Relaxed structures from a DFT study of Li on Rh's site at the coherent twin boundary on (111) in Rh (Fm-3m)

They can include metastable forms and reference structures, such as a clean host or a free molecule. Learned potentials proposed many of the starting structures, and made any amorphous part.

A guest at one site (LiRh191), relaxed in r2SCAN:
192
Lattice="8.0634 -4.6554 0 0 9.3109 0 0 0 35.1183" pbc="T T T"
Rh 4.031 -2.328 0.002
Rh 6.72 -2.327 0.002
Rh 2.688 0.001 0.002
Rh 5.377 -0.001 0.004
Rh 1.345 2.327 0.002
Rh 4.031 2.327 0.002
Rh 6.719 2.328 0.002
Rh 0 4.655 0.002
Rh 2.688 4.657 0.004
Rh 5.376 4.655 0.002
Rh 8.062 4.655 0.004
Rh 1.344 6.983 0.002
Rh 5.376 -3.104 2.197
Rh 1.343 -0.775 2.196
Rh 4.032 -0.775 2.196
Rh 6.723 -0.778 2.206
Rh 0.001 1.551 2.196
Rh 2.688 1.552 2.204
Rh 5.375 1.551 2.196
Rh 1.345 3.879 2.196
Rh 4.03 3.879 2.196
Rh 6.716 3.878 2.206
Rh 0 6.207 2.197
Rh 2.688 6.211 2.206
Rh 6.722 -3.876 4.397
Rh 5.372 -1.551 4.397
Rh 8.058 -1.549 4.387
Rh 1.346 0.777 4.399
Rh 4.03 0.777 4.399
Rh 6.717 0.779 4.397
Rh 2.688 3.102 4.399
Rh 5.381 3.107 4.387
Rh 1.342 5.428 4.397
Rh 4.033 5.428 4.397
Rh 0.004 7.76 4.397
Rh 2.688 7.753 4.387
Rh 4.028 -2.326 6.585
Rh 6.723 -2.325 6.585
Rh 0.013 0.007 6.589
Rh 2.688 0.008 6.594
Rh 5.363 0.007 6.589
Rh 1.351 2.324 6.594
Rh 4.025 2.324 6.594
Rh 6.716 2.33 6.585
Rh 2.688 4.641 6.589
Rh 0 4.651 6.585
Rh 5.376 4.651 6.585
Rh 1.348 6.985 6.585
Rh 5.376 -3.104 8.777
Rh 1.347 -0.764 8.777
Rh 4.029 -0.764 8.777
Rh 6.717 -0.775 8.777
Rh 0.012 1.548 8.777
Rh 5.364 1.548 8.777
Li 2.688 1.552 8.777
Rh 1.353 3.871 8.777
Rh 4.023 3.871 8.777
Rh 6.722 3.881 8.777
Rh 0 6.207 8.777
Rh 2.688 6.204 8.777
Rh 4.028 -2.326 10.97
Rh 6.723 -2.325 10.97
Rh 0.013 0.007 10.965
Rh 2.688 0.008 10.961
Rh 5.363 0.007 10.965
Rh 1.351 2.324 10.961
Rh 4.025 2.324 10.961
Rh 6.716 2.33 10.97
Rh 2.688 4.641 10.965
Rh 0 4.651 10.97
Rh 5.376 4.651 10.97
Rh 1.348 6.985 10.97
Rh 6.722 -3.876 13.157
Rh 5.372 -1.551 13.157
Rh 8.058 -1.549 13.167
Rh 1.346 0.777 13.156
Rh 4.03 0.777 13.156
Rh 6.717 0.779 13.157
Rh 2.688 3.102 13.156
Rh 5.381 3.107 13.167
Rh 1.342 5.428 13.157
Rh 4.033 5.428 13.157
Rh 0.004 7.76 13.157
Rh 2.688 7.753 13.167
Rh 6.723 -0.778 15.349
Rh 6.716 3.878 15.349
Rh 2.688 6.211 15.349
Rh 5.376 -3.104 15.357
Rh 1.343 -0.775 15.359
Rh 4.032 -0.775 15.359
Rh 0.001 1.551 15.359
Rh 2.688 1.552 15.351
Rh 5.375 1.551 15.359
Rh 1.345 3.879 15.359
Rh 4.03 3.879 15.359
Rh 0 6.207 15.357
Rh 4.031 -2.328 17.552
Rh 6.72 -2.327 17.552
Rh 2.688 0.001 17.552
Rh 5.377 -0.001 17.551
Rh 1.345 2.327 17.552
Rh 4.031 2.327 17.552
Rh 6.719 2.328 17.552
Rh 0 4.655 17.552
Rh 2.688 4.657 17.551
Rh 5.376 4.655 17.552
Rh 8.062 4.655 17.551
Rh 1.344 6.983 17.552
Rh 6.719 -3.88 19.748
Rh 2.688 -1.552 19.748
Rh 5.376 -1.552 19.748
Rh 6.72 0.776 19.748
Rh 0 3.104 19.748
Rh 5.376 3.104 19.748
Rh 1.344 5.432 19.748
Rh 4.032 5.432 19.748
Rh 0 7.759 19.748
Rh 1.345 0.776 19.75
Rh 4.031 0.776 19.75
Rh 2.688 3.103 19.75
Rh 5.376 -3.104 21.946
Rh 1.344 -0.776 21.947
Rh 4.032 -0.776 21.947
Rh 6.719 -0.776 21.945
Rh 0 1.552 21.947
Rh 2.688 1.552 21.947
Rh 5.376 1.552 21.947
Rh 1.344 3.88 21.947
Rh 4.032 3.88 21.947
Rh 6.72 3.88 21.945
Rh 0 6.207 21.946
Rh 2.688 6.207 21.945
Rh 4.032 -2.328 24.135
Rh 6.719 -2.328 24.135
Rh 0 0 24.135
Rh 2.688 0 24.135
Rh 5.376 0 24.135
Rh 1.344 2.327 24.135
Rh 4.031 2.327 24.135
Rh 6.72 2.328 24.135
Rh 0 4.655 24.135
Rh 2.688 4.656 24.135
Rh 5.376 4.655 24.135
Rh 1.344 6.983 24.135
Rh 6.719 -3.879 26.336
Rh 2.688 -1.552 26.336
Rh 5.375 -1.552 26.336
Rh 1.344 0.776 26.336
Rh 4.032 0.776 26.336
Rh 6.72 0.776 26.336
Rh 0 3.104 26.336
Rh 2.688 3.104 26.336
Rh 5.376 3.104 26.336
Rh 1.343 5.431 26.336
Rh 4.032 5.431 26.336
Rh 0 7.759 26.336
Rh 4.032 -2.328 28.538
Rh 6.719 -2.328 28.538
Rh 0 0 28.538
Rh 2.688 0 28.538
Rh 5.376 0 28.538
Rh 1.344 2.327 28.538
Rh 4.031 2.327 28.538
Rh 6.72 2.328 28.538
Rh 0 4.655 28.538
Rh 2.688 4.656 28.538
Rh 5.376 4.655 28.538
Rh 1.344 6.983 28.538
Rh 5.376 -3.104 30.727
Rh 1.344 -0.776 30.726
Rh 4.032 -0.776 30.726
Rh 6.719 -0.776 30.728
Rh 0 1.552 30.726
Rh 2.688 1.552 30.726
Rh 5.376 1.552 30.726
Rh 1.344 3.88 30.726
Rh 4.032 3.88 30.726
Rh 6.72 3.88 30.728
Rh 0 6.207 30.727
Rh 2.688 6.207 30.728
Rh 6.719 -3.88 32.925
Rh 2.688 -1.552 32.924
Rh 5.376 -1.552 32.925
Rh 1.345 0.776 32.923
Rh 4.031 0.776 32.923
Rh 6.72 0.776 32.925
Rh 0 3.104 32.924
Rh 2.688 3.103 32.923
Rh 5.376 3.104 32.924
Rh 1.344 5.432 32.925
Rh 4.032 5.432 32.925
Rh 0 7.759 32.925

A guest at one site (LiRh191), relaxed in r2SCAN:
192
Lattice="8.0634 -4.6554 0 0 9.3109 0 0 0 35.1183" pbc="T T T"
Rh 4.035 -2.33 0.01
Rh 6.721 -2.327 -0.001
Rh 0 0 0.005
Rh 2.688 -0.001 -0.001
Rh 5.376 0 0.001
Rh 1.343 2.329 -0.001
Rh 4.028 2.326 0.01
Rh 6.718 2.328 -0.001
Rh 0 4.659 0.01
Rh 2.688 4.655 0.001
Rh 5.375 4.654 -0.001
Rh 1.345 6.984 -0.001
Rh 5.373 -3.102 2.191
Rh 1.341 -0.774 2.199
Rh 4.028 -0.773 2.2
Rh 6.718 -0.78 2.2
Rh 0 1.549 2.199
Rh 2.691 1.554 2.191
Rh 5.38 1.553 2.2
Rh 1.345 3.875 2.2
Rh 4.035 3.883 2.2
Rh 6.722 3.881 2.199
Rh 0 6.204 2.191
Rh 2.683 6.209 2.2
Rh 6.724 -3.882 4.397
Rh 5.374 -1.554 4.396
Rh 2.677 -1.546 4.404
Rh 1.34 0.773 4.397
Rh 4.03 0.778 4.396
Rh 6.722 0.776 4.396
Rh 0 3.091 4.404
Rh 2.689 3.101 4.396
Rh 5.386 3.11 4.404
Rh 1.341 5.431 4.396
Rh 4.033 5.434 4.396
Rh 0 7.764 4.397
Rh 4.031 -2.328 6.581
Rh 6.731 -2.348 6.58
Li 0 0 6.587
Rh 2.664 0.001 6.58
Rh 5.376 0 6.578
Rh 1.333 2.307 6.58
Rh 4.032 2.328 6.581
Rh 6.732 2.348 6.58
Rh 0 4.655 6.581
Rh 2.688 4.655 6.578
Rh 5.399 4.656 6.58
Rh 1.332 7.003 6.58
Rh 5.382 -3.107 8.765
Rh 1.338 -0.773 8.768
Rh 4.029 -0.778 8.774
Rh 6.723 -0.777 8.774
Rh 0 1.545 8.768
Rh 2.682 1.548 8.765
Rh 5.375 1.555 8.774
Rh 1.341 3.879 8.774
Rh 4.034 3.877 8.774
Rh 6.725 3.883 8.768
Rh 0 6.215 8.765
Rh 2.689 6.21 8.774
Rh 4.032 -2.328 10.973
Rh 6.719 -2.328 10.973
Rh 0 0 10.95
Rh 2.688 0 10.973
Rh 5.376 0 10.973
Rh 1.345 2.328 10.973
Rh 4.031 2.327 10.973
Rh 6.72 2.327 10.973
Rh 0 4.656 10.973
Rh 2.688 4.655 10.973
Rh 5.375 4.656 10.973
Rh 1.344 6.983 10.973
Rh 6.721 -3.881 13.159
Rh 2.687 -1.551 13.163
Rh 5.376 -1.553 13.158
Rh 1.342 0.775 13.159
Rh 4.031 0.776 13.158
Rh 6.72 0.777 13.158
Rh 0 3.103 13.163
Rh 2.687 3.103 13.158
Rh 5.376 3.104 13.163
Rh 1.344 5.432 13.158
Rh 4.033 5.431 13.158
Rh 0 7.761 13.159
Rh 5.376 -3.104 15.356
Rh 1.344 -0.776 15.358
Rh 4.032 -0.776 15.357
Rh 6.719 -0.776 15.357
Rh 0 1.552 15.358
Rh 2.688 1.552 15.356
Rh 5.375 1.552 15.357
Rh 1.344 3.88 15.357
Rh 4.031 3.879 15.357
Rh 6.72 3.88 15.358
Rh 0 6.207 15.356
Rh 2.688 6.207 15.357
Rh 4.032 -2.328 17.552
Rh 6.72 -2.328 17.554
Rh 0 0 17.553
Rh 2.688 0 17.554
Rh 5.376 0 17.552
Rh 1.344 2.328 17.554
Rh 4.031 2.327 17.552
Rh 6.72 2.328 17.554
Rh 0 4.656 17.552
Rh 2.688 4.655 17.552
Rh 5.376 4.655 17.554
Rh 1.344 6.983 17.554
Rh 5.376 -1.552 19.749
Rh 4.032 0.776 19.749
Rh 6.719 0.776 19.749
Rh 2.688 3.104 19.749
Rh 1.344 5.431 19.749
Rh 4.032 5.431 19.749
Rh 6.719 -3.879 19.75
Rh 2.688 -1.552 19.75
Rh 1.344 0.776 19.75
Rh 0 3.103 19.75
Rh 5.376 3.104 19.75
Rh 0 7.759 19.75
Rh 5.376 -3.104 21.947
Rh 1.344 -0.776 21.948
Rh 4.032 -0.776 21.947
Rh 6.72 -0.776 21.947
Rh 0 1.552 21.948
Rh 2.688 1.552 21.947
Rh 5.376 1.552 21.947
Rh 1.344 3.88 21.947
Rh 4.032 3.88 21.947
Rh 6.719 3.879 21.948
Rh 0 6.207 21.947
Rh 2.688 6.207 21.947
Rh 4.032 -2.328 24.136
Rh 6.72 -2.328 24.136
Rh 0 0 24.135
Rh 2.688 0 24.136
Rh 5.376 0 24.136
Rh 1.344 2.328 24.136
Rh 4.032 2.328 24.136
Rh 6.72 2.328 24.136
Rh 0 4.655 24.136
Rh 2.688 4.655 24.136
Rh 5.376 4.655 24.136
Rh 1.344 6.983 24.136
Rh 6.72 -3.88 26.337
Rh 2.688 -1.552 26.337
Rh 5.376 -1.552 26.337
Rh 1.344 0.776 26.337
Rh 4.032 0.776 26.337
Rh 6.719 0.776 26.337
Rh 0 3.104 26.337
Rh 2.688 3.104 26.337
Rh 5.376 3.104 26.337
Rh 1.344 5.431 26.337
Rh 4.032 5.431 26.337
Rh 0 7.759 26.337
Rh 4.031 -2.327 28.54
Rh 6.719 -2.327 28.538
Rh 0 0 28.539
Rh 2.688 0 28.538
Rh 5.376 0 28.539
Rh 1.344 2.328 28.538
Rh 4.032 2.328 28.54
Rh 6.719 2.327 28.538
Rh 0 4.655 28.54
Rh 2.688 4.655 28.539
Rh 5.375 4.656 28.538
Rh 1.344 6.983 28.538
Rh 5.376 -3.104 30.728
Rh 1.343 -0.776 30.725
Rh 4.032 -0.776 30.728
Rh 6.72 -0.776 30.728
Rh 0 1.551 30.725
Rh 2.687 1.552 30.728
Rh 5.376 1.552 30.728
Rh 1.344 3.879 30.728
Rh 4.032 3.88 30.728
Rh 6.72 3.88 30.725
Rh 0 6.208 30.728
Rh 2.688 6.207 30.728
Rh 6.72 -3.88 32.925
Rh 2.689 -1.552 32.925
Rh 5.375 -1.552 32.925
Rh 1.343 0.776 32.925
Rh 4.032 0.776 32.925
Rh 6.72 0.776 32.925
Rh 0 3.104 32.925
Rh 2.688 3.103 32.925
Rh 5.375 3.103 32.925
Rh 1.344 5.431 32.925
Rh 4.032 5.432 32.925
Rh 0 7.76 32.925

A guest at one site (LiRh191), relaxed in r2SCAN:
192
Lattice="8.0634 -4.6554 0 0 9.3109 0 0 0 35.1183" pbc="T T T"
Rh 0.002 0.001 0.002
Rh 2.686 0.001 0.002
Rh 5.372 0.003 0.004
Rh 8.062 -0.004 0.004
Rh 1.344 2.325 0.002
Rh 6.724 2.329 0.004
Rh 2.689 4.651 0.004
Rh 5.379 4.659 0.004
Rh 4.027 6.984 0.004
Rh 5.377 -3.1 2.198
Rh 1.344 -0.771 2.198
Rh 4.02 -0.769 2.206
Rh 6.717 -0.779 2.198
Rh 0.004 1.549 2.198
Rh 2.684 1.549 2.198
Rh 5.374 1.555 2.198
Rh 1.344 3.866 2.206
Rh 4.034 3.877 2.198
Rh 6.731 3.886 2.206
Rh 0.004 6.207 2.198
Rh 2.684 6.207 2.198
Rh 6.739 -3.879 4.39
Rh 5.375 -1.552 4.39
Rh 2.678 -1.535 4.39
Li 1.344 0.776 4.382
Rh 4.012 0.776 4.39
Rh 6.72 0.776 4.39
Rh 0.01 3.086 4.39
Rh 2.678 3.086 4.39
Rh 5.376 3.104 4.39
Rh 1.344 5.431 4.39
Rh 4.032 5.431 4.39
Rh 0.01 7.776 4.39
Rh 4.033 -2.324 6.572
Rh 6.73 -2.334 6.564
Rh 0.01 0.006 6.569
Rh 2.678 0.006 6.569
Rh 5.373 -0.003 6.572
Rh 1.344 2.316 6.569
Rh 4.022 2.322 6.564
Rh 6.718 2.332 6.572
Rh 0.004 4.655 6.572
Rh 2.684 4.655 6.572
Rh 5.378 4.652 6.572
Rh 1.344 6.995 6.564
Rh 1.344 -0.776 8.774
Rh 4.03 -0.775 8.782
Rh 6.722 -0.776 8.771
Rh 5.374 1.55 8.771
Rh 0 1.552 8.774
Rh 2.688 1.552 8.774
Rh 8.063 1.554 8.771
Rh 1.344 3.878 8.782
Rh 4.029 3.879 8.771
Rh 6.721 3.88 8.782
Rh 2.689 6.21 8.771
Rh 5.377 6.205 8.771
Rh 4.033 -2.327 10.972
Rh 6.719 -2.327 10.975
Rh 0 0 10.975
Rh 2.687 0 10.975
Rh 5.376 -0.002 10.972
Rh 1.344 2.327 10.975
Rh 4.032 2.328 10.975
Rh 6.718 2.328 10.972
Rh 0.001 4.656 10.972
Rh 2.687 4.656 10.972
Rh 5.376 4.654 10.972
Rh 1.344 6.982 10.975
Rh 6.719 -3.879 13.162
Rh 2.688 -1.552 13.162
Rh 5.375 -1.552 13.161
Rh 1.344 0.776 13.162
Rh 4.032 0.776 13.162
Rh 6.72 0.776 13.161
Rh 0 3.104 13.162
Rh 2.688 3.104 13.162
Rh 5.376 3.104 13.161
Rh 1.344 5.431 13.161
Rh 4.032 5.431 13.161
Rh 0 7.759 13.162
Rh 5.376 -3.103 15.359
Rh 1.344 -0.776 15.36
Rh 4.032 -0.776 15.359
Rh 6.72 -0.776 15.359
Rh 0 1.552 15.36
Rh 2.688 1.552 15.36
Rh 5.375 1.552 15.359
Rh 1.344 3.88 15.359
Rh 4.032 3.879 15.359
Rh 6.719 3.879 15.359
Rh 0 6.208 15.359
Rh 2.687 6.208 15.359
Rh 4.032 -2.328 17.555
Rh 6.72 -2.328 17.555
Rh 0 0 17.556
Rh 2.688 0 17.556
Rh 5.376 0 17.555
Rh 1.344 2.328 17.556
Rh 4.032 2.328 17.555
Rh 6.719 2.328 17.555
Rh 0 4.656 17.555
Rh 2.688 4.656 17.555
Rh 5.376 4.655 17.555
Rh 1.344 6.983 17.555
Rh 6.72 -3.879 19.751
Rh 2.688 -1.552 19.751
Rh 5.375 -1.552 19.752
Rh 1.344 0.776 19.752
Rh 4.032 0.776 19.751
Rh 6.72 0.776 19.752
Rh 0 3.104 19.751
Rh 2.688 3.104 19.751
Rh 5.376 3.104 19.752
Rh 1.344 5.431 19.752
Rh 4.032 5.431 19.752
Rh 0 7.759 19.751
Rh 5.376 -3.104 21.949
Rh 1.344 -0.776 21.949
Rh 4.032 -0.776 21.949
Rh 6.72 -0.776 21.949
Rh 0 1.552 21.949
Rh 2.688 1.552 21.949
Rh 5.376 1.552 21.949
Rh 1.344 3.88 21.949
Rh 4.032 3.879 21.949
Rh 6.719 3.879 21.949
Rh 0 6.207 21.949
Rh 2.688 6.207 21.949
Rh 4.032 -2.328 24.137
Rh 6.719 -2.328 24.137
Rh 0 0 24.137
Rh 2.688 0 24.137
Rh 5.376 0 24.137
Rh 1.344 2.328 24.137
Rh 4.032 2.328 24.137
Rh 6.719 2.328 24.137
Rh 0 4.656 24.137
Rh 2.688 4.656 24.137
Rh 5.375 4.655 24.137
Rh 1.344 6.983 24.137
Rh 6.719 -3.879 26.337
Rh 2.688 -1.552 26.337
Rh 5.375 -1.552 26.34
Rh 1.344 0.776 26.338
Rh 4.032 0.776 26.337
Rh 6.72 0.776 26.338
Rh 0 3.104 26.337
Rh 2.688 3.104 26.337
Rh 5.376 3.104 26.34
Rh 1.344 5.431 26.34
Rh 4.032 5.431 26.338
Rh 0 7.759 26.337
Rh 4.032 -2.328 28.54
Rh 6.72 -2.328 28.539
Rh 0.001 0 28.537
Rh 2.687 0 28.537
Rh 5.376 0 28.54
Rh 1.344 2.327 28.537
Rh 4.032 2.328 28.539
Rh 6.719 2.328 28.54
Rh 0 4.656 28.54
Rh 2.688 4.656 28.54
Rh 5.376 4.655 28.54
Rh 1.344 6.983 28.539
Rh 5.376 -3.103 30.728
Rh 1.344 -0.776 30.727
Rh 4.032 -0.776 30.728
Rh 6.719 -0.776 30.728
Rh 0 1.552 30.727
Rh 2.687 1.552 30.727
Rh 5.376 1.552 30.728
Rh 1.344 3.88 30.728
Rh 4.032 3.879 30.728
Rh 6.719 3.879 30.728
Rh 0 6.207 30.728
Rh 2.688 6.207 30.728
Rh 2.689 -1.551 32.921
Rh 5.379 -1.554 32.932
Rh 1.344 0.776 32.927
Rh 4.032 0.775 32.921
Rh 6.72 0.776 32.924
Rh 0.001 3.104 32.921
Rh 2.687 3.104 32.921
Rh 5.373 3.102 32.932
Rh 8.062 3.104 32.921
Rh 1.344 5.435 32.932
Rh 4.032 5.431 32.924
Rh 6.719 5.43 32.921
Rh 6.717 -2.326 35.112
Rh 4.035 2.329 35.112
Rh 1.344 6.98 35.112

A guest at one site (LiRh191), relaxed in r2SCAN:
192
Lattice="8.0634 -4.6554 0 0 9.3109 0 0 0 35.1183" pbc="T T T"
Rh 6.721 -2.324 0.002
Rh 0.011 0.006 0.011
Rh 2.688 0.006 0.004
Rh 5.364 0.006 0.011
Rh 8.061 -0.003 0.002
Rh 1.349 2.325 0.004
Rh 4.027 2.325 0.004
Rh 6.718 2.331 0.002
Rh 2.688 4.642 0.011
Rh 5.378 4.653 0.002
Rh 1.348 6.983 0.002
Rh 4.028 6.983 0.002
Rh 5.376 -3.104 2.193
Rh 1.354 -0.759 2.193
Rh 4.022 -0.759 2.193
Rh 6.72 -0.776 2.193
Rh 0.02 1.552 2.193
Li 2.688 1.552 2.192
Rh 5.356 1.552 2.193
Rh 1.354 3.863 2.193
Rh 4.022 3.863 2.193
Rh 6.719 3.879 2.193
Rh 0 6.207 2.193
Rh 2.688 6.207 2.193
Rh 2.688 -1.539 4.376
Rh 5.378 -1.549 4.385
Rh 1.348 0.778 4.383
Rh 4.028 0.778 4.383
Rh 6.718 0.773 4.385
Rh 0.011 3.097 4.376
Rh 2.688 3.099 4.383
Rh 5.365 3.097 4.376
Rh 8.061 3.106 4.385
Rh 1.347 5.432 4.385
Rh 4.028 5.432 4.385
Rh 6.721 5.428 4.385
Rh 4.033 -2.323 6.571
Rh 6.723 -2.331 6.571
Rh 2.688 0.003 6.572
Rh 5.38 -0.002 6.58
Rh 1.347 2.326 6.572
Rh 4.029 2.326 6.572
Rh 6.716 2.324 6.571
Rh 0.005 4.654 6.571
Rh 2.688 4.66 6.58
Rh 5.371 4.654 6.571
Rh 8.059 4.653 6.58
Rh 1.343 6.988 6.571
Rh 5.376 -3.104 8.775
Rh 1.345 -0.776 8.777
Rh 4.031 -0.776 8.777
Rh 6.715 -0.773 8.766
Rh 0 1.553 8.777
Rh 2.688 1.552 8.77
Rh 5.375 1.553 8.777
Rh 1.343 3.879 8.777
Rh 4.032 3.879 8.777
Rh 6.724 3.882 8.766
Rh 0 6.207 8.775
Rh 2.688 6.202 8.766
Rh 6.719 -2.326 10.974
Rh 0 0 10.975
Rh 2.688 0 10.975
Rh 5.375 0 10.975
Rh 8.062 0 10.974
Rh 1.344 2.328 10.975
Rh 4.032 2.328 10.975
Rh 6.72 2.329 10.974
Rh 2.688 4.655 10.975
Rh 5.377 4.655 10.974
Rh 1.345 6.982 10.974
Rh 4.031 6.982 10.974
Rh 6.719 -3.88 13.163
Rh 2.688 -1.552 13.162
Rh 5.376 -1.552 13.163
Rh 1.344 0.776 13.163
Rh 4.032 0.776 13.163
Rh 6.72 0.776 13.163
Rh 0 3.104 13.162
Rh 2.688 3.104 13.163
Rh 5.376 3.104 13.162
Rh 1.344 5.431 13.163
Rh 4.032 5.431 13.163
Rh 0 7.759 13.163
Rh 5.376 -3.104 15.361
Rh 1.344 -0.776 15.36
Rh 4.032 -0.776 15.36
Rh 6.719 -0.776 15.359
Rh 0 1.552 15.36
Rh 2.688 1.552 15.36
Rh 5.376 1.552 15.36
Rh 1.344 3.879 15.36
Rh 4.032 3.879 15.36
Rh 6.72 3.88 15.359
Rh 0 6.207 15.361
Rh 2.688 6.207 15.359
Rh 4.032 -2.328 17.556
Rh 6.72 -2.328 17.556
Rh 0 0 17.556
Rh 2.688 0 17.556
Rh 5.376 0 17.556
Rh 1.344 2.328 17.556
Rh 4.032 2.328 17.556
Rh 6.719 2.328 17.556
Rh 0 4.655 17.556
Rh 2.688 4.656 17.556
Rh 5.376 4.655 17.556
Rh 1.344 6.983 17.556
Rh 6.72 -3.88 19.752
Rh 2.688 -1.552 19.752
Rh 5.376 -1.552 19.752
Rh 1.344 0.776 19.752
Rh 4.032 0.776 19.752
Rh 6.719 0.776 19.752
Rh 0 3.104 19.752
Rh 2.688 3.104 19.752
Rh 5.376 3.104 19.752
Rh 1.344 5.431 19.752
Rh 4.031 5.431 19.752
Rh 0 7.759 19.752
Rh 5.376 -3.104 21.95
Rh 1.344 -0.776 21.95
Rh 4.032 -0.776 21.95
Rh 6.719 -0.776 21.95
Rh 0 1.552 21.95
Rh 2.688 1.552 21.949
Rh 5.376 1.552 21.95
Rh 1.344 3.88 21.95
Rh 4.032 3.88 21.95
Rh 6.72 3.88 21.95
Rh 0 6.207 21.95
Rh 2.688 6.207 21.95
Rh 4.032 -2.328 24.138
Rh 6.72 -2.328 24.138
Rh 0 0 24.138
Rh 2.688 0 24.137
Rh 5.376 0 24.138
Rh 1.344 2.328 24.137
Rh 4.032 2.328 24.137
Rh 6.72 2.328 24.138
Rh 0 4.655 24.138
Rh 2.688 4.656 24.138
Rh 5.376 4.655 24.138
Rh 1.344 6.983 24.138
Rh 6.719 -3.879 26.34
Rh 2.688 -1.551 26.34
Rh 5.375 -1.552 26.34
Rh 1.344 0.776 26.336
Rh 4.031 0.776 26.336
Rh 6.72 0.776 26.34
Rh 0 3.103 26.34
Rh 2.688 3.103 26.336
Rh 5.375 3.103 26.34
Rh 1.344 5.431 26.34
Rh 4.032 5.431 26.34
Rh 0 7.759 26.34
Rh 4.031 -2.328 28.54
Rh 6.72 -2.327 28.54
Rh 2.688 0.001 28.54
Rh 5.377 -0.001 28.541
Rh 1.345 2.327 28.54
Rh 4.031 2.327 28.54
Rh 6.72 2.328 28.54
Rh 0 4.655 28.54
Rh 2.688 4.657 28.541
Rh 5.376 4.655 28.54
Rh 8.062 4.655 28.541
Rh 1.344 6.983 28.54
Rh 5.376 -3.104 30.727
Rh 1.343 -0.775 30.725
Rh 4.033 -0.775 30.725
Rh 6.723 -0.778 30.735
Rh 0 1.55 30.725
Rh 2.688 1.552 30.73
Rh 5.376 1.55 30.725
Rh 1.345 3.88 30.725
Rh 4.031 3.88 30.725
Rh 6.716 3.878 30.735
Rh 0 6.207 30.727
Rh 2.688 6.211 30.735
Rh 6.723 -3.876 32.926
Rh 5.371 -1.551 32.926
Rh 8.06 -1.55 32.917
Rh 1.346 0.777 32.925
Rh 4.029 0.777 32.925
Rh 6.716 0.78 32.926
Rh 2.688 3.101 32.925
Rh 5.379 3.105 32.917
Rh 1.342 5.427 32.926
Rh 4.033 5.427 32.926
Rh 0.005 7.76 32.926
Rh 2.688 7.756 32.917
